Relaxed structures from a DFT study of the aqueous equilibrium [Ni(H2O)6]²⁺ + C3H4N2 ⇌ [Ni(C3H4N2)(H2O)5]²⁺ + H2O; ligand, in any protonation state: pyrazole

They can include metastable forms and fragments. Learned potentials proposed many of the starting structures.

A dissolved species with 12 outer waters (3 C, 28 H, 2 N and 12 O atoms, singlet), relaxed in B3LYP-D4 in a continuum of water:
45
pbc="F F F"
C -3.985 -0.004 -0.538
C -4.256 -0.589 0.696
C -2.995 -0.99 1.179
N -2.027 -0.674 0.306
N -2.652 -0.076 -0.727
H -4.636 0.451 -1.282
H -5.225 -0.707 1.174
H -2.743 -1.492 2.113
H -2.1 0.26 -1.537
O 2.847 -0.233 -1.836
H 2.329 0.594 -1.707
H 2.78 -0.685 -0.967
O 1.045 1.85 -1.343
H 0.802 1.487 -0.456
H 1.196 2.819 -1.211
O 2.154 -1.469 0.591
H 2.515 -2.121 1.234
H 1.388 -1.938 0.179
O 0.788 -4.798 0.796
H 0.408 -4.045 0.286
H 0.044 -5.168 1.296
O 1.396 4.541 -0.937
H 2.327 4.787 -0.828
H 0.98 4.708 -0.052
O 0.656 -1.539 -3.021
H 0.042 -0.774 -3.082
H 1.492 -1.133 -2.69
O 0.401 0.608 1.02
H -0.439 0.131 0.806
H 1.094 -0.095 1.025
O -0.929 0.76 -2.815
H -1.224 1.309 -3.557
H -0.226 1.284 -2.344
O 2.837 -3.624 2.216
H 2.581 -3.514 3.144
H 2.084 -4.111 1.798
O 0.35 2.587 2.87
H -0.388 2.423 3.477
H 0.345 1.822 2.24
O -0.082 -2.584 -0.596
H -0.753 -1.948 -0.255
H 0.131 -2.275 -1.514
O 0.192 4.934 1.487
H -0.745 5.149 1.365
H 0.197 4.083 1.997

A dissolved species (3 C, 14 H, 2 N, 1 Ni and 5 O atoms, charge +2, triplet), relaxed in B3LYP-D4 in a continuum of water:
25
pbc="F F F"
Ni 0.182 -0.677 -0.496
C 0.11 2.879 1.684
C -1.046 2.354 2.251
C -1.217 1.102 1.631
N -0.233 0.885 0.75
N 0.559 1.969 0.796
H 0.639 3.816 1.843
H -1.677 2.814 3.007
H -1.993 0.355 1.776
O -1.481 -1.767 0.167
O -0.931 0.205 -2.04
O 1.878 0.37 -1.189
O 0.681 -2.272 -1.766
O 1.396 -1.572 0.96
H 2.72 -0.095 -1.05
H 1.151 -2.01 -2.574
H 1.078 -1.442 1.868
H -1.331 -0.422 -2.666
H -2.191 -1.838 -0.493
H 1.494 -2.533 0.856
H -0.08 -2.795 -2.07
H -1.278 -2.682 0.423
H 1.854 0.59 -2.135
H -1.665 0.758 -1.725
H 1.381 2.008 0.193

A dissolved species (3 C, 14 H, 2 N, 1 Ni and 5 O atoms, charge +2, triplet), relaxed in B3LYP-D4 in a continuum of water:
25
pbc="F F F"
Ni -0.534 -0.158 0.721
C 2.201 1.045 -2.193
C 1.461 0.229 -3.04
C 0.444 -0.305 -2.228
N 0.56 0.155 -0.977
N 1.628 0.97 -0.975
H 3.079 1.666 -2.363
H 1.632 0.046 -4.098
H -0.359 -0.992 -2.487
O 0.729 -1.707 1.37
O -1.85 1.435 0.332
O -1.669 -0.503 2.456
O 0.73 1.206 1.723
O -1.85 -1.478 -0.241
H 1.895 1.435 -0.107
H 1.417 -1.932 0.722
H 0.266 -2.543 1.547
H -1.466 2.124 -0.235
H -2.654 1.148 -0.132
H -1.153 -0.844 3.206
H -2.108 0.296 2.792
H 1.181 0.826 2.494
H 0.275 1.999 2.054
H -2.433 -1.921 0.397
H -1.424 -2.196 -0.738

A dissolved species (3 C, 14 H, 2 N, 1 Ni and 5 O atoms, charge +2, triplet), relaxed in B3LYP-D4 in a continuum of water:
25
pbc="F F F"
Ni 0.793 0.427 0.232
C -2.494 -2.027 -0.533
C -3.151 -0.835 -0.818
C -2.184 0.167 -0.615
N -1.024 -0.38 -0.233
N -1.23 -1.707 -0.188
H -2.826 -3.063 -0.548
H -4.184 -0.709 -1.131
H -2.269 1.246 -0.725
O 1.534 -1.516 0.578
O 0.171 2.404 -0.081
O 2.667 1.213 0.762
O 0.285 0.545 2.264
O 1.422 0.35 -1.77
H 0.823 -0.15 -2.348
H -0.462 -2.32 0.083
H 1.84 -1.668 1.487
H 2.274 -1.776 0.005
H -0.041 2.595 -1.009
H -0.624 2.653 0.418
H 2.888 2.042 0.307
H 3.415 0.617 0.591
H -0.662 0.678 2.434
H 0.737 1.26 2.742
H 2.299 -0.046 -1.905

A dissolved species (3 C, 14 H, 2 N, 1 Ni and 5 O atoms, charge +2, triplet), relaxed in B3LYP-D4 in a continuum of water:
25
pbc="F F F"
Ni 0.852 0.032 0.092
C -3.317 -0.016 0.234
C -3.233 0.106 -1.149
C -1.854 0.14 -1.426
N -1.152 0.045 -0.29
N -2.053 -0.048 0.702
H -4.167 -0.08 0.909
H -4.055 0.163 -1.858
H -1.339 0.227 -2.38
O 0.429 -0.121 2.154
O 2.904 0.058 0.536
O 1.333 0.211 -1.942
O 0.873 2.118 0.311
O 0.938 -2.059 -0.09
H 0.117 -2.523 0.141
H -1.725 -0.129 1.664
H 0.724 0.645 2.674
H 0.811 -0.898 2.595
H 3.131 -0.356 1.385
H 3.465 -0.382 -0.124
H 1.651 -0.62 -2.333
H 2.03 0.862 -2.124
H 1.743 2.521 0.158
H 0.264 2.582 -0.287
H 1.63 -2.478 0.448

A dissolved species (3 C, 14 H, 2 N, 1 Ni and 5 O atoms, charge +2, triplet), relaxed in B3LYP-D4 in a continuum of water:
25
pbc="F F F"
Ni 0.188 -0.686 -0.492
C 0.107 2.872 1.684
C -1.043 2.341 2.258
C -1.209 1.087 1.64
N -0.229 0.875 0.754
N 0.557 1.964 0.794
H 0.631 3.813 1.839
H -1.673 2.798 3.017
H -1.981 0.336 1.791
O -1.467 -1.778 0.188
O -0.918 0.198 -2.041
O 1.885 0.362 -1.185
O 0.678 -2.285 -1.76
O 1.411 -1.58 0.959
H 2.727 -0.095 -1.03
H 1.186 -2.028 -2.547
H 1.097 -1.441 1.868
H -1.332 -0.431 -2.655
H -2.278 -1.602 -0.318
H 1.497 -2.543 0.861
H -0.088 -2.776 -2.1
H -1.347 -2.741 0.15
H 1.869 0.568 -2.134
H -1.642 0.766 -1.729
H 1.376 2.007 0.188

A dissolved species with 12 outer waters (3 C, 38 H, 2 N, 1 Ni and 17 O atoms, charge +2, triplet), relaxed in B3LYP-D4 in a continuum of water:
61
pbc="F F F"
Ni 0.262 -0.378 0.815
C -0.056 3.356 2.656
C -1.114 2.792 3.362
C -1.147 1.447 2.945
N -0.18 1.215 2.053
N 0.468 2.378 1.891
H 0.355 4.363 2.642
H -1.765 3.284 4.08
H -1.821 0.646 3.241
O -1.402 -1.423 1.519
O -0.946 0.425 -0.644
O 1.871 0.786 0.096
O 0.761 -2.009 -0.442
O 1.557 -1.261 2.271
H 2.735 0.393 0.35
H 1.596 -1.891 -0.959
H 1.329 -1.034 3.186
H -0.773 0.344 -1.606
H -2.103 -1.521 0.832
H 1.534 -2.248 2.209
H 0.042 -2.234 -1.084
H -1.292 -2.313 1.937
H 1.871 0.803 -0.891
H -1.37 1.301 -0.477
H 1.243 2.408 1.226
O -1.065 -3.847 2.738
H -0.2 -4.058 2.317
H -1.678 -4.526 2.419
O -3.323 -1.61 -0.458
H -3.662 -0.698 -0.662
H -4.107 -2.151 -0.281
O 3.965 -0.779 0.943
H 4.781 -0.529 1.403
H 3.316 -1.03 1.635
O -4.244 0.916 -0.953
H -3.579 1.614 -0.761
H -4.504 1.064 -1.875
O -0.5 -0.216 -3.286
H -0.845 -1.113 -3.06
H -1.048 0.12 -4.011
O 1.9 3.385 -2.244
H 2 2.419 -2.395
H 2.516 3.587 -1.523
O 1.348 -3.84 1.482
H 2.092 -4.44 1.319
H 1.164 -3.37 0.633
O 2.031 0.624 -2.653
H 2.575 -0.174 -2.476
H 1.156 0.286 -2.951
O -2.25 2.76 -0.243
H -1.668 3.396 -0.737
H -2.254 3.06 0.679
O -1.339 -2.502 -2.097
H -2.132 -2.248 -1.559
H -1.521 -3.38 -2.464
O -0.571 4.387 -1.583
H 0.297 3.982 -1.832
H -0.924 4.76 -2.405
O 3.231 -1.648 -1.583
H 3.677 -1.428 -0.734
H 3.71 -2.405 -1.952
